Relaxed structures from a DFT study of Ag on Mg's site in MgO (Fm-3m)

They can include metastable forms and reference structures, such as a clean host or a free molecule. Learned potentials proposed many of the starting structures, and made any amorphous part.

A periodic cell (AgMg79O80, charge -1), relaxed in r2SCAN:
160
Lattice="4.2038 8.4076 -8.4076 8.4076 8.4076 4.2038 8.4076 -8.4076 4.2038" pbc="T T T"
Mg 4.192 6.315 -6.304
O 6.328 6.287 -6.302
Mg 6.357 8.408 -6.301
O 8.416 8.408 -6.3
Mg 12.6 0 -4.191
O 8.408 2.102 -4.202
Mg 10.509 2.092 -4.192
O 12.61 2.102 -4.201
O 2.1 4.18 -4.184
Mg 4.198 4.204 -4.207
O 6.304 4.204 -4.203
Mg 8.411 4.204 -4.198
O 10.509 4.228 -4.221
Mg 12.606 4.204 -4.198
O 4.201 6.306 -4.203
Mg 6.304 6.309 -4.207
O 8.41 6.309 -4.202
Mg 10.509 6.31 -4.211
O 12.61 6.309 -4.199
O 6.326 8.408 -4.182
Mg 8.409 8.408 -4.196
O 10.504 8.408 -4.2
Mg 12.604 8.408 -4.2
O 8.41 10.506 -4.202
Mg 10.509 10.506 -4.211
O 12.61 10.507 -4.199
O 10.509 12.588 -4.221
Mg 12.606 12.611 -4.198
O 12.61 14.714 -4.201
O 8.204 0 -2.102
Ag 10.508 0 -2.101
O 12.812 0 -2.099
O 2.1 2.101 -2.096
Mg 4.197 2.111 -2.101
O 6.281 2.121 -2.103
Mg 8.417 2.092 -2.102
Mg 12.6 2.092 -2.1
O 14.736 2.121 -2.099
O 10.508 2.305 -2.101
O 4.2 4.208 -2.101
Mg 6.302 4.205 -2.104
O 8.388 4.228 -2.102
O 12.629 4.228 -2.1
Mg 14.715 4.205 -2.098
Mg 10.508 4.258 -2.101
O 6.299 6.307 -2.101
Mg 8.398 6.31 -2.102
O 10.508 6.32 -2.101
Mg 12.619 6.31 -2.1
O 14.717 6.307 -2.1
O 8.409 8.408 -2.096
Mg 10.508 8.408 -2.101
O 12.607 8.408 -2.105
Mg 14.716 8.408 -2.1
Mg 8.398 10.506 -2.102
O 10.508 10.495 -2.101
Mg 12.619 10.506 -2.1
O 14.717 10.509 -2.1
Mg 10.508 12.557 -2.101
O 12.629 12.588 -2.1
Mg 14.715 12.611 -2.098
O 18.917 8.408 -0.201
Mg 6.305 -2.098 -0.007
O 8.407 -2.102 -0.001
Mg 10.507 -2.092 -0.01
O 2.123 0 -0.014
Mg 4.203 0 0.001
O 6.282 0 0.016
Mg 8.417 0 -0.011
Mg 12.598 0 -0.009
Mg 2.1 2.098 0.009
O 4.203 2.105 0.001
Mg 6.305 2.098 -0.007
O 8.407 2.102 -0.001
Mg 10.507 2.092 -0.01
O 12.609 2.102 0
Mg 14.711 2.099 -0.003
Mg 4.203 4.204 0.001
O 6.304 4.2 -0.002
Mg 8.411 4.204 -0.004
O 10.507 4.228 0.02
Mg 12.605 4.204 -0.003
O 14.712 4.204 0.001
Mg 16.819 4.204 0.005
Mg 6.304 6.297 -0.005
O 8.407 6.309 -0.002
Mg 10.507 6.31 0.009
O 12.607 6.309 0.001
Mg 14.713 6.309 0.006
O 16.816 6.306 0.002
Mg 18.917 6.315 0.012
Mg 8.413 8.408 -0.002
O 10.513 8.408 -0.002
Mg 12.607 8.408 -0.006
O 14.69 8.408 -0.02
Mg 16.826 8.408 0.011
Mg 10.507 10.506 0.01
O 12.607 10.507 0.001
Mg 14.713 10.506 0.006
O 10.507 0 0.203
Mg 6.308 -4.203 2.1
O 8.406 -4.204 2.103
Mg 10.505 -4.204 2.106
Mg 4.208 -2.111 2.103
O 6.305 -2.101 2.098
Mg 8.411 -2.098 2.102
O 10.506 -2.12 2.126
Mg 12.602 -2.098 2.102
Mg 6.305 0 2.099
O 8.385 0 2.125
O 12.625 0 2.126
Mg 14.708 0 2.102
Mg 4.208 2.111 2.103
O 6.305 2.101 2.098
Mg 8.411 2.099 2.102
O 10.506 2.12 2.126
Mg 12.602 2.098 2.102
O 14.707 2.101 2.102
Mg 6.308 4.203 2.1
O 8.406 4.204 2.103
Mg 10.505 4.205 2.106
O 12.607 4.2 2.103
Mg 14.709 4.203 2.1
O 16.795 4.18 2.102
O 18.916 6.103 2.103
O 6.307 6.287 2.08
Mg 8.402 6.309 2.104
O 10.508 6.307 2.108
Mg 12.604 6.297 2.103
O 14.689 6.287 2.101
Mg 16.825 6.315 2.102
O 8.427 8.408 2.081
Mg 10.508 8.408 2.107
O 12.601 8.408 2.098
Mg 14.659 8.408 2.1
Mg 10.505 0 2.156
O 10.508 -4.208 4.208
Mg 10.508 -2.111 4.211
O 12.61 -2.105 4.205
O 10.503 0 4.214
Mg 12.61 0 4.205
O 14.717 0 4.196
Mg 10.508 2.111 4.211
O 12.61 2.105 4.205
Mg 14.712 2.111 4.199
O 16.814 2.099 4.202
O 10.508 4.208 4.208
Mg 12.61 4.204 4.205
O 14.712 4.208 4.202
Mg 16.818 4.204 4.2
Mg 10.507 6.31 4.212
O 12.61 6.303 4.205
O 12.613 -4.2 6.307
Mg 12.618 -2.098 6.308
O 12.595 0 6.284
Mg 14.715 0 6.254
Mg 12.618 2.098 6.308
O 14.714 2.12 6.283
Mg 16.809 2.099 6.308
O 12.613 4.2 6.307
